Trigonal Lu3Te2SeH3 from first principles

Lu3Te2SeH3 was built from LuTeH (P-6m2; itself a constructed crystal) by replacing 33.3% of the Te by Se in an ordered pattern.

r2SCAN: meta-GGA DFT (VASP), gave the structure
HSE06: hybrid DFT (VASP), relaxed for itself
PBEsol: plane-wave DFT (VASP), relaxed for itself
PET-OMAD-S: machine-learned potential, relaxed for itself

Computing times, on virtual CPUs of a shared Intel Xeon server
Method | k-points | One run
r2SCAN (VASP) | 5×5×5 | not given
r2SCAN (GPAW) | 5×5×5 | 8.5 min on 8 CPUs
PBEsol (VASP) | 5×5×5 | not given
SCAN+rVV10 (VASP) | 5×5×5 | not given
r2SCAN+rVV10 (VASP) | 5×5×5 | not given
DSH (VASP) | 3×3×3 | not given
HSE06 (VASP) | 3×3×3 | not given
PET-OMAD-S | n/a | under 1 s on 1 CPU
One run is the wall time to compute the 9-atom cell from scratch, at fixed geometry with those k-points, plus any analysis of its bands, orbitals and charges, which differs between methods. One run of DSH (VASP) leaves out the run for its permittivity. Semilocal runs correct the energies, forces and stresses of HSE06 (VASP) for a coarse k-mesh, and a single run's time leaves them out.

Spin-orbit coupling is left out of the properties listed below, though the crystal holds Te. The HSE06 k-mesh is coarse, which can put its gap about 0.05 eV off.

data_Lu3Te2SeH3
_symmetry_space_group_name_H-M 'R32'
_symmetry_Int_Tables_number 155
_cell_length_a 6.702
_cell_length_b 6.702
_cell_length_c 12.151
_cell_angle_alpha 90
_cell_angle_beta 90
_cell_angle_gamma 120
loop_
_atom_site_label
_atom_site_fract_x
_atom_site_fract_y
_atom_site_fract_z
H1 0 0.6671 0.5
Se1 0 0 0
Te1 0 0 0.3353
Lu1 0 0.3422 0.5

Property | r2SCAN | HSE06 | PBEsol | PET-OMAD-S
Band gap (eV) | 1.93 | 2.16 | 1.30 | n/a
Formation energy (eV/atom) | −1.296 | −1.294 | −1.189 | −1.059
Volume per atom (Å³) | 17.51 | 17.55 | 16.77 | 16.86
Mean static permittivity | n/a | n/a | 16.6 | n/a
Bulk modulus (GPa) | 81 | n/a | 84 | 65
Harmonic-mean hole mass (m_e) | 0.20 | n/a | 0.15 | n/a
Mean electronic permittivity | n/a | n/a | 11.16 | n/a
Shear modulus (GPa) | 59 | n/a | 64 | 40

In r2SCAN the gap is nearly direct in this ordered cell; the valence edge is mainly H s and Te p.

At 0 K, PBEsol finds no imaginary vibration at the zone centre. Its r2SCAN energy of mixing from LuTeH and LuSeH in the P-6m2 structure is +25 meV/atom.